Relaxed structures from a DFT study of F in place of O at the head-to-tail 90° domain wall on (101) in tetragonal PbTiO3

They can include metastable forms and reference structures, such as a clean host or a free molecule. Learned potentials proposed many of the starting structures, and made any amorphous part.

The defect with the wall at one place (FO155Pb52Ti52, charge +1), relaxed in r2SCAN+rVV10:
260
Lattice="5.7218 7.7498 0 -5.7218 7.7498 0 3.587 -0.0001 37.0891" pbc="T T T"
O -4.191 5.813 0.406
O 1.532 5.813 0.408
O -4.189 9.687 0.407
O 1.532 9.689 0.406
O -1.318 1.939 0.465
O -1.319 5.813 0.465
O -1.318 9.687 0.465
O -1.318 13.563 0.466
O 0.13 3.876 1.833
O 0.13 7.751 1.833
O 5.851 7.751 1.832
O 0.129 11.626 1.832
Ti -0.054 1.938 2.1
Ti -0.054 5.813 2.1
Ti -0.054 9.688 2.1
Ti -0.054 13.563 2.1
Pb 2.712 3.876 2.233
Pb -3.01 7.751 2.233
Pb 2.712 7.75 2.233
Pb 2.712 11.625 2.233
O 1.481 1.938 3.274
O -1.38 5.813 3.285
O 1.481 5.813 3.274
O 4.341 5.813 3.286
O -1.381 9.688 3.285
O 1.481 9.688 3.274
O 4.341 9.688 3.285
O 1.481 13.563 3.273
O 2.8 3.876 4.69
O -2.922 7.751 4.69
O 2.8 7.751 4.691
O 2.8 11.626 4.69
Ti -3.168 5.813 4.962
Ti 2.554 5.813 4.963
Ti -3.168 9.688 4.963
Ti 2.554 9.688 4.963
Pb -0.423 3.876 5.075
Pb -0.423 7.751 5.075
Pb 5.299 7.751 5.075
Pb -0.423 11.626 5.075
O 1.244 1.938 6.14
O -1.61 5.813 6.133
O 1.244 5.813 6.14
O 4.112 5.813 6.133
O -1.61 9.688 6.133
O 1.244 9.688 6.14
O 4.112 9.688 6.133
O 1.244 13.563 6.14
O -0.302 3.876 7.558
O -0.302 7.751 7.558
O 5.42 7.751 7.557
O -0.302 11.626 7.558
Ti -0.558 1.938 7.819
Ti -0.558 5.813 7.819
Ti -0.558 9.688 7.819
Ti -0.558 13.563 7.819
Pb 2.183 3.876 7.934
Pb -3.539 7.751 7.934
Pb 2.183 7.751 7.934
Pb 2.183 11.626 7.934
O 1.011 1.938 8.992
O -1.865 5.813 9.001
O 1.011 5.813 8.992
O 3.856 5.813 9.001
O -1.865 9.688 9.001
O 1.011 9.688 8.992
O 3.856 9.688 9.001
O 1.011 13.563 8.992
O 2.317 3.876 10.417
O -3.405 7.751 10.417
O 2.317 7.751 10.417
O 2.317 11.626 10.417
Ti 2.072 1.938 10.675
Ti 2.072 5.813 10.675
Ti 2.072 9.688 10.675
Ti 2.072 13.563 10.674
Pb -0.917 3.876 10.78
Pb -0.917 7.75 10.78
Pb 4.805 7.751 10.779
Pb -0.917 11.625 10.779
O -2.085 5.813 11.846
O 3.637 5.813 11.844
O -2.085 9.688 11.845
O 3.637 9.688 11.845
O 0.76 1.938 11.863
O 0.76 5.813 11.863
O 0.76 9.688 11.863
O 0.76 13.563 11.863
O -0.761 3.876 13.256
O -0.761 7.75 13.256
O 4.96 7.751 13.255
O -0.761 11.625 13.255
Ti -0.945 5.813 13.525
Ti 4.776 5.813 13.523
Ti -0.946 9.687 13.524
Ti 4.776 9.689 13.524
Pb 1.793 3.874 13.6
Pb -3.93 7.75 13.598
Pb 1.793 7.751 13.6
Pb 1.792 11.625 13.598
O 0.567 1.937 14.668
O -2.301 5.813 14.728
O 0.568 5.813 14.668
O 3.419 5.813 14.722
O -2.302 9.688 14.725
O 0.567 9.689 14.668
O 3.419 9.688 14.725
O 0.567 13.563 14.666
O 1.962 3.875 16.091
O -3.76 7.75 16.091
O 1.962 7.751 16.091
O 1.962 11.626 16.091
Ti 2.156 1.936 16.333
Ti 2.154 5.813 16.33
Ti 2.156 9.69 16.333
Ti 2.159 13.563 16.332
Pb 5.117 7.752 16.446
Pb -0.604 11.624 16.446
Pb -0.604 3.876 16.456
Pb -0.604 7.749 16.456
O 0.611 1.941 17.52
O -2.255 5.813 17.544
O 0.61 5.813 17.519
O 3.471 5.813 17.532
O -2.251 9.688 17.538
O 0.611 9.685 17.52
O 3.471 9.688 17.538
O 0.61 13.563 17.513
O -0.713 3.876 18.941
O -0.713 7.75 18.941
O 5.009 7.752 18.931
O -0.713 11.624 18.932
Ti -0.454 5.813 19.191
Ti 5.274 5.813 19.174
Ti -0.457 9.691 19.184
Ti 5.265 9.684 19.184
Pb 2.523 3.867 19.267
Pb -3.197 7.739 19.299
Pb 2.523 7.758 19.267
Pb 2.525 11.637 19.299
O 0.842 1.944 20.382
O -2.015 5.813 20.39
O 0.851 5.813 20.376
O 3.703 5.813 20.354
O -2.022 9.685 20.372
O 0.842 9.681 20.382
O 3.7 9.69 20.372
O 0.845 13.563 20.372
O 2.38 3.878 21.78
O 2.379 7.747 21.781
O -3.332 7.751 21.81
O 2.391 11.624 21.81
Ti 2.646 1.946 22.03
Ti 2.677 5.813 21.994
Ti 2.646 9.679 22.03
Pb -0.099 3.835 22.111
Pb -0.1 7.791 22.112
Ti 2.671 13.562 22.07
Pb 5.635 7.732 22.16
Pb -0.087 11.643 22.16
O 1.067 1.955 23.218
O 1.093 5.812 23.205
O 3.957 5.813 23.204
O -1.782 9.685 23.234
O 1.067 9.671 23.218
O 3.94 9.69 23.235
O 1.082 13.562 23.222
O -1.768 5.812 23.277
O 5.513 7.749 24.644
O -0.21 11.626 24.645
O -0.273 3.893 24.661
O -0.272 7.733 24.659
Ti 0.09 5.813 24.769
Ti 5.784 5.812 24.92
Ti 0.011 9.673 24.891
Ti 5.733 9.702 24.891
Pb 3.021 3.902 25.019
Pb 3.022 7.724 25.019
Pb -2.785 7.86 24.976
Pb 2.938 11.516 24.976
O 1.315 5.813 26.038
O 1.33 1.937 26.066
F -1.516 5.814 26.096
O 4.199 5.813 26.08
O -1.558 9.702 26.059
O 1.329 9.689 26.066
O 4.164 9.672 26.059
O 1.387 13.562 26.081
O 2.872 3.877 27.495
O -2.836 7.735 27.456
O 2.872 7.748 27.496
O 2.889 11.64 27.456
Ti 3.11 1.933 27.757
Ti 3.127 5.813 27.772
Ti 3.111 9.693 27.757
Ti 3.01 13.563 27.829
Pb 0.371 3.891 27.886
Pb 0.372 7.736 27.886
Pb 6.051 7.792 27.898
Pb 0.329 11.584 27.898
O 1.552 1.926 28.919
O -1.322 5.814 28.916
O 1.549 5.813 28.922
O -1.291 9.693 28.923
O 1.553 9.701 28.92
O 4.431 9.683 28.923
O 4.431 5.812 28.95
O 1.55 13.562 28.96
O 0.26 3.875 30.346
O 0.261 7.752 30.346
O 5.975 7.749 30.355
O 0.253 11.626 30.355
Ti 0.506 5.813 30.633
Ti 0.504 9.687 30.636
Ti 6.225 9.689 30.635
Ti 6.199 5.813 30.667
Pb 3.471 3.867 30.767
Pb -2.237 7.751 30.768
Pb 3.471 7.759 30.766
Pb 3.484 11.626 30.767
O 1.822 1.941 31.799
O -1.056 5.813 31.792
O 1.82 5.813 31.8
O 4.661 5.813 31.81
O -1.053 9.685 31.797
O 1.823 9.686 31.8
O 4.668 9.69 31.797
O 1.81 13.563 31.815
O 3.371 3.875 33.226
O -2.35 7.751 33.224
O 3.371 7.751 33.226
O 3.372 11.625 33.224
Ti 3.607 1.939 33.507
Ti 3.602 5.813 33.516
Ti 3.607 9.688 33.507
Ti 3.605 13.563 33.506
Pb 0.864 3.874 33.626
Pb 0.864 7.752 33.626
Pb 6.59 7.752 33.628
Pb 0.868 11.624 33.628
O 2.054 1.938 34.664
O -0.792 5.813 34.675
O 2.05 5.813 34.666
O 4.928 5.813 34.683
O -0.791 9.687 34.678
O 2.054 9.689 34.664
O 4.93 9.689 34.677
O 2.054 13.563 34.667
O 0.734 3.876 36.076
O 0.734 7.75 36.075
O 6.456 7.751 36.078
O 0.734 11.625 36.078
Ti 0.904 5.813 36.368
Ti 6.626 5.813 36.368
Ti 0.905 9.687 36.368
Ti 6.627 9.688 36.368
Pb 3.877 3.875 36.461
Pb -1.846 7.75 36.459
Pb 3.877 7.751 36.461
Pb 3.876 11.626 36.459

The defect with the wall at one place (FO155Pb52Ti52, charge +1), relaxed in r2SCAN+rVV10:
260
Lattice="5.7218 7.7498 0 -5.7218 7.7498 0 2.1353 -0.0001 37.0891" pbc="T T T"
O 1.097 1.938 0.403
O 1.097 5.814 0.404
O 1.097 9.69 0.403
O 1.099 13.564 0.406
O -1.754 5.814 0.459
O 3.966 5.814 0.465
O -1.755 9.689 0.461
O 3.967 9.688 0.461
O -0.297 3.875 1.827
O -0.297 7.752 1.827
O 5.424 7.75 1.828
O -0.298 11.627 1.828
Ti -0.492 1.938 2.068
Ti -0.488 5.814 2.065
Ti -0.492 9.689 2.068
Ti -0.492 13.563 2.073
Pb 2.269 3.875 2.185
Pb -3.454 7.745 2.182
Pb 2.268 7.753 2.185
Pb 2.268 11.632 2.182
O 1.056 1.939 3.252
O -1.804 5.814 3.269
O 1.057 5.814 3.253
O 3.919 5.814 3.283
O -1.806 9.69 3.273
O 1.056 9.689 3.252
O 3.915 9.688 3.273
O 1.055 13.564 3.256
O 2.382 3.876 4.674
O -3.339 7.749 4.669
O 2.381 7.751 4.674
O 2.383 11.628 4.669
Ti -3.597 5.814 4.928
Ti 2.128 5.814 4.919
Ti -3.592 9.683 4.912
Ti 2.129 9.694 4.912
Pb -0.857 3.879 5.01
Pb -0.857 7.748 5.01
Pb 4.867 7.747 5.024
Pb -0.855 11.631 5.024
O 0.828 1.934 6.109
O -2.025 5.814 6.1
O 0.823 5.814 6.106
O 3.69 5.814 6.127
O -2.029 9.694 6.105
O 0.828 9.693 6.109
O 3.693 9.683 6.105
O 0.819 13.563 6.118
O -0.7 3.87 7.516
O 4.997 7.736 7.537
O -0.699 7.757 7.516
O -0.725 11.641 7.537
Ti -0.973 1.933 7.767
Pb 1.752 3.82 7.816
Ti -0.953 5.813 7.765
Ti 4.741 5.813 7.789
Pb 1.752 7.806 7.816
Ti -0.973 9.693 7.766
Pb -3.946 7.734 7.884
Pb 1.776 11.642 7.884
O 0.613 1.931 8.939
O -2.26 5.813 8.95
O 0.623 5.813 8.94
O 0.613 9.696 8.94
O 3.403 5.813 9.011
O -2.265 9.677 8.966
O 3.457 9.7 8.966
O 0.589 13.563 8.955
O 1.932 3.882 10.358
Ti 1.921 5.812 10.413
O -3.787 7.747 10.364
O 1.932 7.745 10.358
O 1.935 11.629 10.364
Ti 1.692 1.947 10.61
Ti 1.692 9.678 10.61
Ti 1.685 13.563 10.634
Pb -1.316 3.866 10.728
Pb -1.315 7.76 10.728
Pb 4.501 7.812 10.778
Pb -1.22 11.562 10.778
F 0.445 5.814 11.738
O 0.381 1.932 11.792
O -2.454 5.813 11.795
O 3.243 5.813 11.781
O -2.462 9.68 11.784
O 0.381 9.694 11.792
O 3.26 9.696 11.784
O 0.378 13.563 11.813
O -1.171 3.893 13.208
O -1.17 7.732 13.208
O 4.539 7.758 13.215
O -1.182 11.617 13.215
Ti -1.472 5.813 13.528
Ti 4.294 5.813 13.491
Ti -1.432 9.668 13.495
Ti 4.289 9.707 13.496
Pb 1.328 3.859 13.636
Pb -4.42 7.758 13.631
Pb 1.329 7.766 13.635
Pb 1.302 11.617 13.632
O 0.129 5.812 14.629
O 0.126 1.947 14.654
O -2.773 5.813 14.694
O 2.975 5.813 14.653
O -2.752 9.68 14.656
O 0.126 9.679 14.655
O 2.97 9.695 14.656
O 0.114 13.563 14.663
O 1.414 3.875 16.072
O 1.414 7.75 16.072
O -4.324 7.753 16.093
O 1.398 11.622 16.094
Ti 1.157 1.936 16.374
Ti 1.159 5.813 16.354
Ti 1.157 9.689 16.374
Ti 1.154 13.562 16.372
Pb -1.82 3.871 16.511
Pb 3.905 7.746 16.496
Pb -1.82 7.754 16.511
Pb -1.817 11.628 16.496
O -0.164 1.946 17.535
O -3.013 5.812 17.539
O -0.161 5.812 17.517
O 2.714 5.813 17.524
O -3.009 9.69 17.532
O -0.164 9.679 17.535
O 2.713 9.685 17.532
O -0.166 13.562 17.537
O -1.716 3.875 18.959
O -1.716 7.749 18.959
O 4.008 7.75 18.956
O -1.713 11.624 18.956
Ti -1.957 5.812 19.243
Ti 3.771 5.812 19.235
Ti -1.952 9.689 19.241
Ti 3.77 9.685 19.241
Pb 0.788 3.877 19.358
Pb 0.788 7.748 19.358
Pb 6.508 7.749 19.359
Pb 0.786 11.625 19.359
O 2.448 1.939 20.412
O -0.397 5.812 20.394
O 2.448 5.812 20.407
O 5.324 5.812 20.396
O -0.398 9.687 20.397
O 2.447 9.685 20.412
O 5.324 9.688 20.397
O 2.446 13.562 20.416
O 0.92 3.875 21.808
O 0.92 7.749 21.808
O 6.641 7.75 21.81
O 0.919 11.624 21.81
Ti 0.747 1.938 22.1
Ti 0.746 5.812 22.1
Ti 0.747 9.687 22.1
Ti 0.748 13.562 22.101
Pb 3.495 3.876 22.193
Pb 3.495 7.749 22.193
Pb -2.226 7.751 22.194
Pb 3.495 11.624 22.194
O 2.255 1.938 23.23
O 2.254 5.812 23.228
O 2.255 9.687 23.23
O 2.254 13.562 23.231
O -0.616 5.812 23.287
O 5.106 5.812 23.288
O -0.616 9.687 23.288
O 5.106 9.688 23.288
O 3.662 3.875 24.656
O 3.662 7.75 24.656
O -2.061 7.75 24.657
O 3.661 11.625 24.656
Ti -1.873 5.813 24.924
Ti 3.85 5.813 24.924
Ti -1.873 9.688 24.924
Ti 3.849 9.687 24.924
Pb 1.084 3.876 25.057
Pb 1.084 7.75 25.057
Pb 6.806 7.75 25.057
Pb 1.084 11.625 25.057
O 2.314 1.938 26.098
O -0.547 5.813 26.109
O 2.314 5.813 26.098
O 5.175 5.813 26.11
O -0.547 9.688 26.109
O 2.314 9.687 26.098
O 5.174 9.688 26.109
O 2.314 13.563 26.099
O 1 3.876 27.516
O 1 7.75 27.516
O 6.722 7.75 27.517
O 1 11.625 27.517
Ti 1.249 1.938 27.788
Ti 1.249 5.813 27.788
Ti 1.249 9.688 27.788
Ti 1.249 13.563 27.789
Pb 4.226 3.876 27.901
Pb -1.496 7.751 27.9
Pb 4.226 7.751 27.901
Pb 4.226 11.626 27.9
O 2.559 1.938 28.965
O -0.31 5.813 28.959
O 2.559 5.813 28.965
O 5.412 5.813 28.96
O -0.31 9.688 28.96
O 2.559 9.688 28.965
O 5.412 9.688 28.96
O 2.559 13.563 28.966
O 4.107 3.876 30.385
O -1.615 7.751 30.385
O 4.107 7.751 30.385
O 4.107 11.626 30.385
Ti -1.358 5.813 30.646
Ti 4.364 5.813 30.646
Ti -1.358 9.688 30.646
Ti 4.364 9.688 30.646
Pb 1.623 3.876 30.76
Pb 1.623 7.751 30.76
Pb 7.345 7.751 30.76
Pb 1.623 11.626 30.76
O 2.795 1.938 31.819
O -0.05 5.813 31.827
O 2.795 5.813 31.819
O 5.671 5.813 31.828
O -0.05 9.688 31.828
O 2.795 9.688 31.819
O 5.671 9.688 31.828
O 2.795 13.563 31.82
O 1.488 3.876 33.245
O 1.488 7.751 33.244
O 7.209 7.751 33.245
O 1.488 11.626 33.245
Ti 1.732 1.938 33.501
Ti 1.732 5.814 33.5
Ti 1.732 9.689 33.501
Ti 1.733 13.563 33.501
Pb 4.721 3.876 33.605
Pb -1.001 7.751 33.604
Pb 4.721 7.751 33.605
Pb 4.721 11.625 33.604
O 3.044 1.939 34.69
O 0.167 5.813 34.671
O 3.044 5.814 34.69
O 5.889 5.813 34.673
O 0.167 9.689 34.672
O 3.044 9.688 34.69
O 5.889 9.688 34.672
O 3.044 13.563 34.691
O 4.563 3.876 36.082
O -1.159 7.751 36.081
O 4.563 7.751 36.082
O 4.563 11.626 36.081
Ti -0.976 5.813 36.347
Ti -0.977 9.688 36.349
Ti 4.745 9.689 36.349
Pb 2.005 3.875 36.423
Ti 4.745 5.813 36.35
Pb 2.005 7.752 36.423
Pb 7.727 7.75 36.425
Pb 2.005 11.627 36.425

The defect with the wall at one place (FO155Pb52Ti52, charge +1), relaxed in r2SCAN+rVV10:
260
Lattice="5.7218 7.7498 0 -5.7218 7.7498 0 3.587 -0.0001 37.0891" pbc="T T T"
O -4.207 5.813 0.418
O 1.515 5.813 0.419
O -4.207 9.688 0.419
O 1.515 9.688 0.419
O -1.337 1.938 0.477
O -1.337 5.813 0.477
O -1.337 9.688 0.477
O -1.337 13.563 0.477
O 0.115 3.876 1.844
O 0.115 7.75 1.844
O 5.837 7.75 1.843
O 0.115 11.625 1.843
Ti -0.074 1.938 2.096
Ti -0.074 5.813 2.096
Ti -0.074 9.688 2.096
Ti -0.074 13.563 2.095
Pb 2.688 3.876 2.22
Pb -3.033 7.751 2.22
Pb 2.688 7.75 2.22
Pb 2.689 11.625 2.22
O 1.467 1.938 3.277
O -1.395 5.813 3.292
O 1.466 5.813 3.279
O 4.328 5.813 3.292
O -1.394 9.688 3.292
O 1.466 9.688 3.277
O 4.328 9.688 3.292
O 1.467 13.563 3.277
O 2.79 3.876 4.694
O -2.931 7.751 4.694
O 2.79 7.75 4.694
O 2.79 11.625 4.694
Ti -3.182 5.813 4.951
Ti 2.539 5.813 4.953
Ti -3.184 9.688 4.952
Ti 2.538 9.688 4.952
Pb -0.44 3.875 5.054
Pb 5.281 7.749 5.054
Pb -0.44 7.751 5.054
Pb -0.441 11.626 5.054
O 1.234 1.938 6.14
O -1.617 5.813 6.129
O 1.235 5.813 6.143
O 4.103 5.813 6.131
O -1.619 9.688 6.13
O 1.234 9.688 6.14
O 4.103 9.688 6.13
O 1.236 13.563 6.14
O -0.306 3.875 7.555
O -0.306 7.751 7.555
O 5.417 7.75 7.554
O -0.305 11.626 7.554
Ti -0.566 1.936 7.8
Ti -0.564 5.813 7.8
Ti -0.566 9.69 7.8
Ti -0.565 13.563 7.804
Pb 2.173 3.879 7.911
Pb -3.55 7.749 7.907
Pb 2.173 7.746 7.911
Pb 2.172 11.627 7.907
O 1.008 1.939 8.984
O -1.869 5.813 8.989
O 1.007 5.813 8.989
O 3.853 5.813 8.994
O -1.869 9.69 8.993
O 1.008 9.687 8.984
O 3.853 9.686 8.993
O 1.009 13.563 8.984
O 2.316 3.878 10.41
O 2.315 7.748 10.41
O -3.398 7.752 10.406
O 2.324 11.624 10.406
Ti 2.074 1.94 10.647
Ti 2.074 9.686 10.647
Pb -0.916 3.869 10.731
Ti 2.071 5.813 10.665
Pb -0.916 7.757 10.731
Ti 2.083 13.563 10.652
Pb 4.804 7.742 10.753
Pb -0.918 11.634 10.753
O -2.067 5.813 11.812
O 3.638 5.813 11.831
O -2.077 9.689 11.829
O 3.644 9.687 11.829
O 0.77 1.927 11.852
O 0.751 5.813 11.861
O 0.769 9.699 11.851
O 0.774 13.563 11.855
O -0.74 3.877 13.225
O -0.74 7.749 13.225
O 4.977 7.752 13.238
O -0.746 11.624 13.238
Ti -0.856 5.813 13.448
Ti 4.815 5.813 13.514
Pb -3.93 7.777 13.539
Ti -0.924 9.671 13.486
Ti 4.797 9.705 13.486
Pb 1.791 11.599 13.539
Pb 1.859 3.87 13.592
Pb 1.859 7.757 13.592
O 0.587 1.932 14.648
O 0.593 5.813 14.634
O 0.587 9.694 14.648
O -2.259 5.814 14.685
O 3.437 5.813 14.697
O -2.282 9.686 14.697
O 3.44 9.689 14.697
O 0.59 13.562 14.664
O 2.001 3.877 16.062
O -3.761 7.734 16.081
O 2 7.749 16.062
O 1.963 11.641 16.081
Ti 2.288 13.563 16.162
Ti 2.156 1.914 16.312
Ti 2.204 5.814 16.333
Ti 2.156 9.713 16.312
Pb -0.556 3.892 16.448
Pb -0.556 7.735 16.448
Pb 5.056 7.854 16.409
Pb -0.668 11.523 16.41
O 0.622 1.951 17.485
O -2.243 5.814 17.481
O 0.647 5.813 17.501
O 3.542 5.814 17.507
O -2.225 9.7 17.494
O 0.622 9.677 17.485
O 3.496 9.676 17.494
F 0.658 13.562 17.506
O -0.699 3.875 18.908
O 5.04 7.736 18.87
O -0.699 7.751 18.908
O -0.684 11.64 18.87
Ti -0.459 5.813 19.19
Ti 5.154 5.813 19.24
Ti -0.475 9.694 19.18
Ti 5.247 9.682 19.18
Pb 2.465 3.835 19.313
Pb -3.215 7.731 19.298
Pb 2.465 7.792 19.313
Pb 2.507 11.645 19.299
O 0.848 1.943 20.345
O -2.026 5.813 20.344
O -2.024 9.702 20.343
O 0.848 9.684 20.345
O 3.698 9.674 20.343
O 0.825 13.563 20.328
O 0.848 5.813 20.366
O 3.699 5.814 20.38
O 2.384 3.877 21.773
O 2.384 7.749 21.773
O -3.329 7.751 21.764
O 2.393 11.624 21.764
Ti 2.633 1.937 22.053
Ti 2.609 5.813 22.082
Ti 2.633 9.689 22.054
Ti 2.636 13.563 22.051
Pb -0.124 3.868 22.188
Pb -0.124 7.757 22.189
Pb 5.611 7.75 22.189
Pb -0.111 11.625 22.189
O 1.076 1.936 23.216
O -1.777 5.813 23.222
O 1.069 5.813 23.228
O 3.936 5.813 23.236
O -1.774 9.686 23.221
O 1.076 9.691 23.216
O 3.948 9.69 23.222
O 1.073 13.563 23.211
O -0.225 3.875 24.645
O -0.225 7.751 24.645
O 5.497 7.75 24.643
O -0.225 11.625 24.643
Ti 0.017 5.813 24.934
Ti 5.742 5.813 24.924
Ti 0.022 9.687 24.926
Ti 5.744 9.688 24.926
Pb 2.997 3.874 25.057
Pb -2.729 7.752 25.055
Pb 2.997 7.751 25.057
Pb 2.993 11.624 25.055
O 1.335 1.937 26.094
O -1.54 5.813 26.091
O 1.333 5.813 26.099
O 4.186 5.813 26.092
O -1.537 9.688 26.09
O 1.336 9.689 26.095
O 4.185 9.687 26.09
O 1.335 13.563 26.091
O 2.882 3.875 27.517
O -2.841 7.75 27.515
O 2.882 7.751 27.517
O 2.881 11.625 27.515
Ti 3.13 1.938 27.792
Ti 3.13 5.813 27.793
Ti 3.13 9.688 27.792
Ti 3.128 13.563 27.794
Pb 0.384 3.875 27.92
Pb 0.384 7.75 27.92
Pb 6.104 7.751 27.918
Pb 0.382 11.625 27.918
O 1.568 1.937 28.958
O -1.282 5.813 28.965
O 1.568 5.813 28.959
O 4.441 5.813 28.966
O -1.281 9.688 28.965
O 1.568 9.688 28.958
O 4.441 9.688 28.965
O 1.567 13.563 28.957
O 0.263 3.875 30.384
O 0.263 7.75 30.384
O 5.984 7.75 30.383
O 0.262 11.625 30.383
Ti 0.511 5.813 30.656
Ti 6.232 5.813 30.656
Ti 0.511 9.688 30.656
Ti 6.233 9.688 30.656
Pb 3.489 3.875 30.777
Pb -2.232 7.75 30.777
Pb 3.489 7.751 30.776
Pb 3.49 11.625 30.777
O 1.823 1.938 31.83
O -1.053 5.813 31.824
O 1.823 5.813 31.831
O 4.669 5.813 31.824
O -1.053 9.688 31.824
O 1.823 9.688 31.83
O 4.669 9.688 31.823
O 1.823 13.563 31.83
O 3.36 3.876 33.248
O -2.362 7.75 33.248
O 3.36 7.75 33.248
O 3.36 11.625 33.248
Ti 3.599 1.938 33.516
Ti 3.599 5.813 33.516
Ti 3.599 9.688 33.516
Ti 3.599 13.563 33.516
Pb 0.863 3.875 33.628
Pb 0.863 7.75 33.628
Pb 6.584 7.75 33.628
Pb 0.863 11.625 33.628
O 2.038 1.938 34.681
O -0.808 5.813 34.698
O 2.038 5.813 34.681
O 4.914 5.813 34.699
O -0.808 9.688 34.699
O 2.038 9.688 34.681
O 4.914 9.688 34.698
O 2.038 13.563 34.681
O 0.713 3.875 36.092
O 0.713 7.75 36.092
O 6.435 7.75 36.092
O 0.713 11.625 36.092
Ti 0.891 5.813 36.37
Ti 6.612 5.813 36.37
Ti 0.891 9.688 36.37
Ti 6.612 9.688 36.37
Pb 3.869 3.876 36.453
Pb -1.852 7.75 36.453
Pb 3.869 7.75 36.453
Pb 3.87 11.625 36.453
